Relaxed structures from a DFT study of the reaction SiH2Cl2(g) → SiH2Cl* + Cl* (dissociative adsorption; the two halves go to facing atoms of two dimer rows) at whichever two nearby dimer atoms give the lowest path (bare Si and bare Si) on clean Si(001)-2×1, strained by +3.0% in its plane

They can include metastable forms and reference structures, such as a clean host or a free molecule. Learned potentials proposed many of the starting structures, and made any amorphous part.

A slab (Cl2H34Si113), relaxed in r2SCAN+rVV10 with the first 64 atoms held:
149
Lattice="15.836 0 0 0 15.836 0 0 0 27.5" pbc="T T F"
H 1.98 0.826 6
H 5.939 0.826 6
H 9.898 0.826 6
H 13.857 0.826 6
H 1.98 3.134 6
H 5.939 3.134 6
H 9.898 3.134 6
H 13.857 3.134 6
H 1.98 4.785 6
H 5.939 4.785 6
H 9.898 4.785 6
H 13.857 4.785 6
H 1.98 7.093 6
H 5.939 7.093 6
H 9.898 7.093 6
H 13.857 7.093 6
H 1.98 8.743 6
H 5.939 8.743 6
H 9.898 8.743 6
H 13.857 8.743 6
H 1.98 11.052 6
H 5.939 11.052 6
H 9.898 11.052 6
H 13.857 11.052 6
H 1.98 12.703 6
H 5.939 12.703 6
H 9.898 12.703 6
H 13.857 12.703 6
H 1.98 15.011 6
H 5.939 15.011 6
H 9.898 15.011 6
H 13.857 15.011 6
Si 1.98 1.98 6.942
Si 5.939 1.98 6.942
Si 9.898 1.98 6.942
Si 13.857 1.98 6.942
Si 1.98 5.939 6.942
Si 5.939 5.939 6.942
Si 9.898 5.939 6.942
Si 13.857 5.939 6.942
Si 1.98 9.898 6.942
Si 5.939 9.898 6.942
Si 9.898 9.898 6.942
Si 13.857 9.898 6.942
Si 1.98 13.857 6.942
Si 5.939 13.857 6.942
Si 9.898 13.857 6.942
Si 13.857 13.857 6.942
Si 0 1.98 8.273
Si 3.959 1.98 8.273
Si 7.918 1.98 8.273
Si 11.877 1.98 8.273
Si 0 5.939 8.273
Si 3.959 5.939 8.273
Si 7.918 5.939 8.273
Si 11.877 5.939 8.273
Si 0 9.898 8.273
Si 3.959 9.898 8.273
Si 7.918 9.898 8.273
Si 11.877 9.898 8.273
Si 0 13.857 8.273
Si 3.959 13.857 8.273
Si 7.918 13.857 8.273
Si 11.877 13.857 8.273
Si 4.012 0 9.6
Si 7.901 0 9.6
Si 11.933 0 9.595
Si 15.824 0.001 9.605
Si 3.974 3.961 9.605
Si 7.87 3.96 9.595
Si 11.887 3.96 9.602
Si 15.786 3.96 9.602
Si 4.012 7.918 9.593
Si 7.906 7.919 9.6
Si 11.929 7.918 9.594
Si 15.814 7.919 9.596
Si 3.975 11.874 9.606
Si 7.869 11.875 9.596
Si 11.889 11.876 9.603
Si 15.79 11.874 9.606
Si 2.01 0.005 10.837
Si 9.925 -0.001 10.818
Si 1.952 3.958 10.845
Si 9.87 3.97 10.838
Si 2 7.918 10.814
Si 9.929 7.919 10.829
Si 9.87 11.866 10.838
Si 1.958 11.877 10.853
Si 5.961 0 11.031
Si 13.879 0.001 11.029
Si 5.923 3.953 11.018
Si 13.83 3.952 11.024
Si 5.96 7.918 11.02
Si 13.874 7.917 11.023
Si 5.921 11.881 11.022
Si 13.832 11.883 11.024
Si 1.98 1.981 12.129
Si 9.897 1.976 12.106
Si 1.969 5.958 12.103
Si 9.877 5.95 12.125
Si 1.978 9.873 12.116
Si 9.878 9.888 12.124
Si 1.983 13.863 12.124
Si 9.897 13.86 12.105
Si 5.937 1.982 12.414
Si 13.855 1.977 12.416
Si 5.966 5.929 12.388
Si 13.851 5.935 12.395
Si 5.966 9.903 12.396
Si 13.851 9.899 12.395
Si 5.938 13.855 12.414
Si 13.853 13.86 12.414
Si 3.842 1.881 13.633
Si 11.749 1.884 13.614
Si 0.118 2.074 13.627
Si 8.038 2.075 13.615
Si 0.103 5.836 13.606
Si 8.044 5.906 13.62
Si 3.862 5.951 13.557
Si 11.769 6.011 13.62
Si 11.769 9.826 13.622
Si 3.868 9.872 13.587
Si 8.048 9.933 13.621
Si 0.104 9.985 13.605
Si 0.119 13.779 13.616
Si 8.039 13.756 13.617
Si 11.748 13.949 13.613
Si 3.841 13.966 13.627
Si 1.007 0.009 14.309
Si 2.936 3.936 14.319
Si 10.867 3.961 14.324
Si 2.94 11.906 14.301
Si 10.864 11.873 14.327
Si 8.913 15.833 14.329
Si 0.818 7.909 14.386
Si 3.175 7.901 14.734
Si 8.65 7.919 14.747
Si 11.076 7.918 14.837
Si 11.14 -0.001 14.944
Si 8.642 3.983 14.901
Si 0.718 11.877 14.947
Si 8.637 11.852 14.917
Si 3.231 0.004 14.988
Si 0.704 3.963 14.987
Cl 7.89 7.916 16.688
Si 3.794 7.741 16.996
Cl 4.565 5.85 17.311
H 4.841 8.729 17.341
H 2.628 7.906 17.896

A slab (Cl2H34Si113, net moment 2 μB), relaxed in r2SCAN+rVV10 with the first 64 atoms held:
149
Lattice="15.836 0 0 0 15.836 0 0 0 27.5" pbc="T T F"
H 1.98 0.826 6
H 5.939 0.826 6
H 9.898 0.826 6
H 13.857 0.826 6
H 1.98 3.134 6
H 5.939 3.134 6
H 9.898 3.134 6
H 13.857 3.134 6
H 1.98 4.785 6
H 5.939 4.785 6
H 9.898 4.785 6
H 13.857 4.785 6
H 1.98 7.093 6
H 5.939 7.093 6
H 9.898 7.093 6
H 13.857 7.093 6
H 1.98 8.743 6
H 5.939 8.743 6
H 9.898 8.743 6
H 13.857 8.743 6
H 1.98 11.052 6
H 5.939 11.052 6
H 9.898 11.052 6
H 13.857 11.052 6
H 1.98 12.703 6
H 5.939 12.703 6
H 9.898 12.703 6
H 13.857 12.703 6
H 1.98 15.011 6
H 5.939 15.011 6
H 9.898 15.011 6
H 13.857 15.011 6
Si 1.98 1.98 6.942
Si 5.939 1.98 6.942
Si 9.898 1.98 6.942
Si 13.857 1.98 6.942
Si 1.98 5.939 6.942
Si 5.939 5.939 6.942
Si 9.898 5.939 6.942
Si 13.857 5.939 6.942
Si 1.98 9.898 6.942
Si 5.939 9.898 6.942
Si 9.898 9.898 6.942
Si 13.857 9.898 6.942
Si 1.98 13.857 6.942
Si 5.939 13.857 6.942
Si 9.898 13.857 6.942
Si 13.857 13.857 6.942
Si 0 1.98 8.273
Si 3.959 1.98 8.273
Si 7.918 1.98 8.273
Si 11.877 1.98 8.273
Si 0 5.939 8.273
Si 3.959 5.939 8.273
Si 7.918 5.939 8.273
Si 11.877 5.939 8.273
Si 0 9.898 8.273
Si 3.959 9.898 8.273
Si 7.918 9.898 8.273
Si 11.877 9.898 8.273
Si 0 13.857 8.273
Si 3.959 13.857 8.273
Si 7.918 13.857 8.273
Si 11.877 13.857 8.273
Si 4.017 0 9.597
Si 7.902 0 9.602
Si 11.935 0 9.595
Si 15.823 0.001 9.604
Si 3.975 3.958 9.603
Si 7.869 3.96 9.599
Si 11.89 3.959 9.604
Si 15.788 3.958 9.601
Si 4.006 7.918 9.597
Si 7.897 7.918 9.597
Si 11.929 7.918 9.593
Si 15.814 7.919 9.596
Si 3.975 11.877 9.604
Si 7.867 11.876 9.599
Si 11.891 11.877 9.604
Si 15.792 11.876 9.604
Si 2.013 0.004 10.826
Si 9.928 0 10.819
Si 1.955 3.957 10.84
Si 9.871 3.968 10.84
Si 1.994 7.919 10.822
Si 9.921 7.918 10.816
Si 1.959 11.876 10.848
Si 9.871 11.869 10.838
Si 5.962 0.001 11.034
Si 13.879 0.002 11.031
Si 13.835 3.95 11.025
Si 5.919 3.952 11.023
Si 5.954 7.918 11.024
Si 13.873 7.918 11.022
Si 5.917 11.882 11.027
Si 13.837 11.886 11.025
Si 1.984 1.977 12.12
Si 9.897 1.975 12.111
Si 1.959 5.949 12.102
Si 9.871 5.955 12.116
Si 1.968 9.884 12.119
Si 9.872 9.882 12.112
Si 1.987 13.865 12.115
Si 9.896 13.86 12.11
Si 5.933 1.98 12.421
Si 13.854 1.976 12.421
Si 5.952 5.93 12.396
Si 13.867 5.933 12.395
Si 5.952 9.903 12.402
Si 13.866 9.903 12.395
Si 5.935 13.858 12.42
Si 13.853 13.862 12.418
Si 3.835 1.876 13.64
Si 11.747 1.875 13.626
Si 0.122 2.07 13.626
Si 8.039 2.072 13.622
Si 0.121 5.863 13.605
Si 8.041 5.893 13.62
Si 3.842 5.963 13.564
Si 11.771 5.979 13.595
Si 3.85 9.862 13.593
Si 8.045 9.945 13.617
Si 11.77 9.858 13.595
Si 0.118 9.962 13.612
Si 0.123 13.784 13.616
Si 8.039 13.763 13.623
Si 3.835 13.97 13.633
Si 11.747 13.962 13.626
Si 1.017 0.009 14.331
Si 8.924 -0.001 14.337
Si 2.932 3.937 14.325
Si 10.844 3.941 14.327
Si 2.939 11.906 14.315
Si 10.841 11.896 14.327
Si 0.764 7.911 14.569
Si 8.623 7.919 14.741
Si 11.036 7.919 14.723
Si 3.144 7.902 14.759
Si 8.626 3.979 14.93
Si 0.717 11.876 14.919
Si 8.623 11.857 14.937
Si 3.243 0.004 15.008
Si 11.149 0 14.984
Si 0.704 3.968 14.956
Cl 7.954 7.922 16.71
Si 3.899 7.749 16.98
Cl 4.708 5.865 17.254
H 4.958 8.746 17.265
H 2.792 7.904 17.952

A slab (Cl2H34Si113), relaxed in r2SCAN+rVV10 with the first 64 atoms held:
149
Lattice="15.836 0 0 0 15.836 0 0 0 27.5" pbc="T T F"
H 1.98 0.826 6
H 5.939 0.826 6
H 9.898 0.826 6
H 13.857 0.826 6
H 1.98 3.134 6
H 5.939 3.134 6
H 9.898 3.134 6
H 13.857 3.134 6
H 1.98 4.785 6
H 5.939 4.785 6
H 9.898 4.785 6
H 13.857 4.785 6
H 1.98 7.093 6
H 5.939 7.093 6
H 9.898 7.093 6
H 13.857 7.093 6
H 1.98 8.743 6
H 5.939 8.743 6
H 9.898 8.743 6
H 13.857 8.743 6
H 1.98 11.052 6
H 5.939 11.052 6
H 9.898 11.052 6
H 13.857 11.052 6
H 1.98 12.703 6
H 5.939 12.703 6
H 9.898 12.703 6
H 13.857 12.703 6
H 1.98 15.011 6
H 5.939 15.011 6
H 9.898 15.011 6
H 13.857 15.011 6
Si 1.98 1.98 6.942
Si 5.939 1.98 6.942
Si 9.898 1.98 6.942
Si 13.857 1.98 6.942
Si 1.98 5.939 6.942
Si 5.939 5.939 6.942
Si 9.898 5.939 6.942
Si 13.857 5.939 6.942
Si 1.98 9.898 6.942
Si 5.939 9.898 6.942
Si 9.898 9.898 6.942
Si 13.857 9.898 6.942
Si 1.98 13.857 6.942
Si 5.939 13.857 6.942
Si 9.898 13.857 6.942
Si 13.857 13.857 6.942
Si 0 1.98 8.273
Si 3.959 1.98 8.273
Si 7.918 1.98 8.273
Si 11.877 1.98 8.273
Si 0 5.939 8.273
Si 3.959 5.939 8.273
Si 7.918 5.939 8.273
Si 11.877 5.939 8.273
Si 0 9.898 8.273
Si 3.959 9.898 8.273
Si 7.918 9.898 8.273
Si 11.877 9.898 8.273
Si 0 13.857 8.273
Si 3.959 13.857 8.273
Si 7.918 13.857 8.273
Si 11.877 13.857 8.273
Si 7.904 -0.001 9.604
Si 11.939 -0.001 9.598
Si 15.823 0 9.602
Si 3.973 3.959 9.601
Si 7.857 3.959 9.598
Si 11.891 3.959 9.602
Si 15.778 3.959 9.598
Si 4.016 7.92 9.6
Si 7.904 7.919 9.604
Si 11.939 7.919 9.598
Si 15.823 7.918 9.601
Si 3.972 11.877 9.602
Si 7.858 11.877 9.595
Si 11.892 11.877 9.601
Si 15.773 11.877 9.594
Si 4.016 15.834 9.6
Si 1.949 3.959 10.823
Si 9.863 3.959 10.822
Si 2.009 7.922 10.827
Si 9.932 7.921 10.823
Si 1.943 11.877 10.816
Si 9.864 11.877 10.817
Si 2.009 15.832 10.827
Si 9.933 15.833 10.823
Si 5.965 -0.001 11.036
Si 5.911 3.959 11.036
Si 13.83 3.959 11.034
Si 5.965 7.919 11.036
Si 13.886 7.92 11.034
Si 5.914 11.877 11.031
Si 13.83 11.877 11.034
Si 13.886 15.834 11.034
Si 1.98 1.98 12.107
Si 9.898 1.978 12.108
Si 1.979 5.938 12.106
Si 9.898 5.94 12.107
Si 1.966 9.9 12.104
Si 9.9 9.902 12.108
Si 1.966 13.854 12.103
Si 9.9 13.851 12.108
Si 5.938 1.978 12.422
Si 13.857 1.979 12.419
Si 5.938 5.939 12.423
Si 13.857 5.939 12.419
Si 5.94 9.902 12.42
Si 13.87 9.899 12.42
Si 5.94 13.852 12.42
Si 13.87 13.855 12.421
Si 3.831 1.877 13.623
Si 11.751 1.88 13.623
Si 0.128 2.068 13.618
Si 8.046 2.075 13.624
Si 0.128 5.85 13.617
Si 8.046 5.842 13.623
Si 3.83 6.041 13.622
Si 11.75 6.038 13.622
Si 3.813 9.816 13.593
Si 11.762 9.799 13.618
Si 0.131 10.022 13.64
Si 8.05 10 13.628
Si 0.132 13.732 13.639
Si 8.051 13.754 13.628
Si 3.813 13.938 13.593
Si 11.762 13.955 13.618
Si 2.957 3.959 14.332
Si 10.871 3.958 14.334
Si 0.998 7.94 14.317
Si 8.927 7.92 14.336
Si 10.896 11.877 14.331
Si 0.999 15.814 14.317
Si 8.928 15.833 14.337
Si 2.957 11.877 14.455
Si 0.735 3.959 14.949
Si 3.221 7.935 14.947
Si 3.222 15.818 14.949
Si 8.646 3.958 14.974
Si 11.154 7.921 14.976
Si 8.669 11.877 14.993
Si 11.155 15.832 14.977
Si 0.654 11.877 15.101
H 5.895 11.88 15.051
H 3.689 11.878 16.147
Si 5.223 11.879 16.353
Cl 5.615 10.19 17.39
Cl 5.613 13.567 17.391

A slab (Cl2H34Si113), relaxed in r2SCAN+rVV10 with the first 64 atoms held:
149
Lattice="15.836 0 0 0 15.836 0 0 0 27.5" pbc="T T F"
H 1.98 0.826 6
H 5.939 0.826 6
H 9.898 0.826 6
H 13.857 0.826 6
H 1.98 3.134 6
H 5.939 3.134 6
H 9.898 3.134 6
H 13.857 3.134 6
H 1.98 4.785 6
H 5.939 4.785 6
H 9.898 4.785 6
H 13.857 4.785 6
H 1.98 7.093 6
H 5.939 7.093 6
H 9.898 7.093 6
H 13.857 7.093 6
H 1.98 8.743 6
H 5.939 8.743 6
H 9.898 8.743 6
H 13.857 8.743 6
H 1.98 11.052 6
H 5.939 11.052 6
H 9.898 11.052 6
H 13.857 11.052 6
H 1.98 12.703 6
H 5.939 12.703 6
H 9.898 12.703 6
H 13.857 12.703 6
H 1.98 15.011 6
H 5.939 15.011 6
H 9.898 15.011 6
H 13.857 15.011 6
Si 1.98 1.98 6.942
Si 5.939 1.98 6.942
Si 9.898 1.98 6.942
Si 13.857 1.98 6.942
Si 1.98 5.939 6.942
Si 5.939 5.939 6.942
Si 9.898 5.939 6.942
Si 13.857 5.939 6.942
Si 1.98 9.898 6.942
Si 5.939 9.898 6.942
Si 9.898 9.898 6.942
Si 13.857 9.898 6.942
Si 1.98 13.857 6.942
Si 5.939 13.857 6.942
Si 9.898 13.857 6.942
Si 13.857 13.857 6.942
Si 0 1.98 8.273
Si 3.959 1.98 8.273
Si 7.918 1.98 8.273
Si 11.877 1.98 8.273
Si 0 5.939 8.273
Si 3.959 5.939 8.273
Si 7.918 5.939 8.273
Si 11.877 5.939 8.273
Si 0 9.898 8.273
Si 3.959 9.898 8.273
Si 7.918 9.898 8.273
Si 11.877 9.898 8.273
Si 0 13.857 8.273
Si 3.959 13.857 8.273
Si 7.918 13.857 8.273
Si 11.877 13.857 8.273
Si 4.02 0 9.598
Si 7.904 0 9.602
Si 11.934 0 9.599
Si 15.821 0 9.602
Si 3.973 3.96 9.603
Si 7.86 3.961 9.599
Si 11.89 3.96 9.603
Si 15.774 3.96 9.598
Si 4.02 7.918 9.595
Si 7.906 7.918 9.602
Si 11.941 7.918 9.595
Si 15.823 7.918 9.603
Si 3.973 11.876 9.602
Si 7.859 11.876 9.598
Si 11.891 11.877 9.602
Si 15.774 11.877 9.597
Si 2.013 0 10.821
Si 9.927 0 10.826
Si 1.944 3.96 10.822
Si 9.866 3.965 10.826
Si 2.015 7.918 10.82
Si 9.936 7.917 10.818
Si 1.945 11.876 10.821
Si 9.866 11.872 10.823
Si 5.966 0 11.035
Si 13.882 0.001 11.036
Si 5.912 3.96 11.035
Si 13.828 3.963 11.036
Si 5.964 7.918 11.031
Si 13.884 7.918 11.036
Si 5.912 11.875 11.035
Si 13.829 11.874 11.035
Si 1.978 1.98 12.106
Si 9.894 1.981 12.108
Si 1.98 5.94 12.106
Si 9.901 5.941 12.107
Si 1.98 9.896 12.107
Si 9.902 9.896 12.101
Si 1.978 13.856 12.105
Si 9.893 13.854 12.107
Si 5.939 1.98 12.421
Si 13.854 1.982 12.421
Si 5.94 5.942 12.42
Si 13.848 5.942 12.426
Si 5.94 9.893 12.418
Si 13.85 9.896 12.423
Si 5.939 13.854 12.422
Si 13.855 13.855 12.42
Si 3.831 1.882 13.622
Si 11.745 1.897 13.62
Si 0.126 2.079 13.623
Si 8.043 2.084 13.625
Si 0.126 5.844 13.623
Si 8.057 5.857 13.604
Si 3.833 6.04 13.624
Si 11.744 6.058 13.64
Si 3.834 9.797 13.624
Si 11.745 9.78 13.633
Si 0.126 9.993 13.623
Si 8.059 9.975 13.597
Si 8.044 13.748 13.628
Si 0.127 13.757 13.622
Si 11.746 13.942 13.618
Si 3.83 13.954 13.621
Si 1.007 0 14.331
Si 8.914 -0.001 14.331
Si 2.951 3.961 14.331
Si 10.867 3.983 14.332
Si 1.011 7.918 14.338
Si 2.951 11.874 14.331
Si 10.871 11.853 14.323
Si 8.881 7.917 14.463
Si 11.137 0 14.946
Si 3.232 0 14.976
Si 0.727 3.962 14.977
Si 8.639 3.976 14.967
Si 3.239 7.918 14.989
Si 0.726 11.875 14.978
Si 8.644 11.852 14.965
Si 11.195 7.922 15.064
Cl 7.674 7.938 16.77
H 10.087 9.112 17.853
Si 9.153 8.054 18.254
Cl 10.062 6.256 18.425
H 8.386 8.342 19.476

A slab (Cl2H34Si113), relaxed in r2SCAN+rVV10 with the first 64 atoms held:
149
Lattice="15.836 0 0 0 15.836 0 0 0 27.5" pbc="T T F"
H 1.98 0.826 6
H 5.939 0.826 6
H 9.898 0.826 6
H 13.857 0.826 6
H 1.98 3.134 6
H 5.939 3.134 6
H 9.898 3.134 6
H 13.857 3.134 6
H 1.98 4.785 6
H 5.939 4.785 6
H 9.898 4.785 6
H 13.857 4.785 6
H 1.98 7.093 6
H 5.939 7.093 6
H 9.898 7.093 6
H 13.857 7.093 6
H 1.98 8.743 6
H 5.939 8.743 6
H 9.898 8.743 6
H 13.857 8.743 6
H 1.98 11.052 6
H 5.939 11.052 6
H 9.898 11.052 6
H 13.857 11.052 6
H 1.98 12.703 6
H 5.939 12.703 6
H 9.898 12.703 6
H 13.857 12.703 6
H 1.98 15.011 6
H 5.939 15.011 6
H 9.898 15.011 6
H 13.857 15.011 6
Si 1.98 1.98 6.942
Si 5.939 1.98 6.942
Si 9.898 1.98 6.942
Si 13.857 1.98 6.942
Si 1.98 5.939 6.942
Si 5.939 5.939 6.942
Si 9.898 5.939 6.942
Si 13.857 5.939 6.942
Si 1.98 9.898 6.942
Si 5.939 9.898 6.942
Si 9.898 9.898 6.942
Si 13.857 9.898 6.942
Si 1.98 13.857 6.942
Si 5.939 13.857 6.942
Si 9.898 13.857 6.942
Si 13.857 13.857 6.942
Si 0 1.98 8.273
Si 3.959 1.98 8.273
Si 7.918 1.98 8.273
Si 11.877 1.98 8.273
Si 0 5.939 8.273
Si 3.959 5.939 8.273
Si 7.918 5.939 8.273
Si 11.877 5.939 8.273
Si 0 9.898 8.273
Si 3.959 9.898 8.273
Si 7.918 9.898 8.273
Si 11.877 9.898 8.273
Si 0 13.857 8.273
Si 3.959 13.857 8.273
Si 7.918 13.857 8.273
Si 11.877 13.857 8.273
Si 11.898 0.001 9.605
Si 15.789 0.002 9.603
Si 3.988 3.96 9.606
Si 7.894 3.96 9.605
Si 11.919 3.961 9.6
Si 15.803 3.957 9.595
Si 3.99 7.921 9.593
Si 7.873 7.92 9.59
Si 11.911 7.917 9.595
Si 15.806 7.915 9.606
Si 4.004 11.877 9.601
Si 7.895 11.876 9.607
Si 11.92 11.876 9.598
Si 15.818 11.88 9.601
Si 3.975 15.833 9.602
Si 7.868 15.834 9.591
Si 9.87 -0.001 10.821
Si 1.97 3.963 10.838
Si 9.913 3.965 10.839
Si 1.989 7.917 10.836
Si 9.885 7.919 10.807
Si 1.998 11.876 10.837
Si 9.916 11.871 10.837
Si 1.96 15.834 10.841
Si 13.841 0.006 11.041
Si 5.944 3.961 11.027
Si 13.865 3.955 11.026
Si 5.932 7.926 11.017
Si 13.855 7.911 11.028
Si 5.951 11.875 11.037
Si 13.871 11.881 11.018
Si 5.924 15.828 11.019
Si 1.941 1.982 12.116
Si 9.896 1.976 12.113
Si 1.981 5.939 12.125
Si 9.92 5.954 12.101
Si 2.021 9.897 12.112
Si 9.919 9.883 12.1
Si 1.983 13.854 12.127
Si 9.897 13.859 12.113
Si 5.962 1.97 12.394
Si 13.869 1.987 12.43
Si 13.854 5.93 12.41
Si 5.929 5.951 12.398
Si 5.912 9.893 12.419
Si 13.838 9.902 12.39
Si 5.948 13.86 12.418
Si 13.853 13.852 12.41
Si 8.05 1.867 13.632
Si 0.136 1.987 13.644
Si 3.859 1.98 13.577
Si 11.759 2.069 13.618
Si 0.109 5.844 13.625
Si 11.748 5.899 13.601
Si 8.038 5.983 13.583
Si 3.847 6.051 13.633
Si 0.102 9.893 13.578
Si 3.816 9.891 13.648
Si 8.035 9.861 13.581
Si 11.744 9.939 13.603
Si 3.853 13.752 13.631
Si 11.755 13.764 13.623
Si 0.109 13.948 13.626
Si 8.049 13.963 13.633
Si 10.869 -0.001 14.336
Si 8.947 3.939 14.313
Si 2.906 4.006 14.295
Si 1.066 7.878 14.304
Si 1.065 11.908 14.303
Si 8.958 11.898 14.318
Si 2.905 15.793 14.296
Si 11.17 7.918 14.732
Si 8.761 7.924 14.765
Si 0.693 0.027 14.894
Si 0.693 3.939 14.91
Si 11.16 3.982 14.904
Si 3.28 7.95 14.947
Si 3.278 11.845 14.922
Si 11.173 11.853 14.925
Si 8.646 15.833 14.995
Cl 14.063 7.833 16.704
Cl 8.088 7.922 16.738
Si 11.993 7.9 16.913
H 11.592 6.697 17.679
H 11.669 9.126 17.677

A slab (Cl2H34Si113), relaxed in r2SCAN+rVV10 with the first 64 atoms held:
149
Lattice="15.836 0 0 0 15.836 0 0 0 27.5" pbc="T T F"
H 1.98 0.826 6
H 5.939 0.826 6
H 9.898 0.826 6
H 13.857 0.826 6
H 1.98 3.134 6
H 5.939 3.134 6
H 9.898 3.134 6
H 13.857 3.134 6
H 1.98 4.785 6
H 5.939 4.785 6
H 9.898 4.785 6
H 13.857 4.785 6
H 1.98 7.093 6
H 5.939 7.093 6
H 9.898 7.093 6
H 13.857 7.093 6
H 1.98 8.743 6
H 5.939 8.743 6
H 9.898 8.743 6
H 13.857 8.743 6
H 1.98 11.052 6
H 5.939 11.052 6
H 9.898 11.052 6
H 13.857 11.052 6
H 1.98 12.703 6
H 5.939 12.703 6
H 9.898 12.703 6
H 13.857 12.703 6
H 1.98 15.011 6
H 5.939 15.011 6
H 9.898 15.011 6
H 13.857 15.011 6
Si 1.98 1.98 6.942
Si 5.939 1.98 6.942
Si 9.898 1.98 6.942
Si 13.857 1.98 6.942
Si 1.98 5.939 6.942
Si 5.939 5.939 6.942
Si 9.898 5.939 6.942
Si 13.857 5.939 6.942
Si 1.98 9.898 6.942
Si 5.939 9.898 6.942
Si 9.898 9.898 6.942
Si 13.857 9.898 6.942
Si 1.98 13.857 6.942
Si 5.939 13.857 6.942
Si 9.898 13.857 6.942
Si 13.857 13.857 6.942
Si 0 1.98 8.273
Si 3.959 1.98 8.273
Si 7.918 1.98 8.273
Si 11.877 1.98 8.273
Si 0 5.939 8.273
Si 3.959 5.939 8.273
Si 7.918 5.939 8.273
Si 11.877 5.939 8.273
Si 0 9.898 8.273
Si 3.959 9.898 8.273
Si 7.918 9.898 8.273
Si 11.877 9.898 8.273
Si 0 13.857 8.273
Si 3.959 13.857 8.273
Si 7.918 13.857 8.273
Si 11.877 13.857 8.273
Si 4.002 0.001 9.6
Si 7.897 0.003 9.606
Si 11.915 0.001 9.6
Si 15.813 0.003 9.604
Si 3.978 3.957 9.602
Si 7.872 3.959 9.594
Si 11.898 3.961 9.606
Si 15.795 3.96 9.596
Si 3.983 7.919 9.603
Si 7.878 7.917 9.59
Si 11.917 7.918 9.592
Si 15.8 7.917 9.594
Si 3.996 11.878 9.595
Si 7.892 11.875 9.605
Si 11.908 11.874 9.605
Si 15.809 11.875 9.605
Si 1.996 0.003 10.836
Si 9.913 0.014 10.845
Si 1.962 3.958 10.837
Si 9.874 3.971 10.83
Si 1.966 7.919 10.837
Si 9.897 7.906 10.801
Si 1.992 11.875 10.836
Si 9.9 11.86 10.854
Si 5.951 0.004 11.032
Si 13.863 0.005 11.026
Si 5.926 3.956 11.02
Si 13.85 3.962 11.025
Si 5.934 7.914 11.02
Si 13.86 7.915 11.021
Si 5.942 11.881 11.02
Si 13.86 11.873 11.029
Si 1.981 1.981 12.126
Si 9.893 1.998 12.126
Si 1.94 5.939 12.114
Si 9.87 5.948 12.088
Si 1.981 9.897 12.125
Si 9.919 9.863 12.101
Si 2.02 13.857 12.11
Si 9.932 13.859 12.127
Si 5.948 1.988 12.417
Si 13.855 1.986 12.41
Si 5.969 5.933 12.397
Si 13.885 5.938 12.407
Si 5.932 9.897 12.394
Si 13.856 9.889 12.408
Si 5.909 13.857 12.408
Si 13.832 13.86 12.401
Si 11.763 5.981 13.55
Si 3.853 1.883 13.628
Si 11.761 1.921 13.627
Si 0.109 2.082 13.629
Si 8.039 2.117 13.645
Si 0.14 5.939 13.644
Si 3.863 5.936 13.577
Si 8.069 5.874 13.617
Si 0.109 9.795 13.627
Si 8.035 9.831 13.585
Si 11.751 9.912 13.603
Si 3.85 9.997 13.628
Si 0.103 13.857 13.575
Si 3.817 13.857 13.643
Si 8.016 13.867 13.588
Si 11.748 13.869 13.646
Si 1.062 0.041 14.298
Si 8.967 0.064 14.302
Si 2.898 3.92 14.302
Si 2.903 7.954 14.301
Si 1.061 11.836 14.296
Si 9.004 11.852 14.286
Si 10.834 3.973 14.353
Si 8.701 7.868 14.755
Si 11.118 7.918 14.753
Si 11.21 11.871 14.843
Si 0.685 3.989 14.918
Si 0.69 7.89 14.918
Si 3.273 11.904 14.917
Si 3.275 15.81 14.914
Si 11.177 15.832 14.883
Si 8.604 3.997 15.005
Cl 8.014 7.907 16.72
Si 11.945 7.675 16.927
H 13.406 7.937 16.95
Cl 11.662 5.701 17.488
H 11.262 8.528 17.924
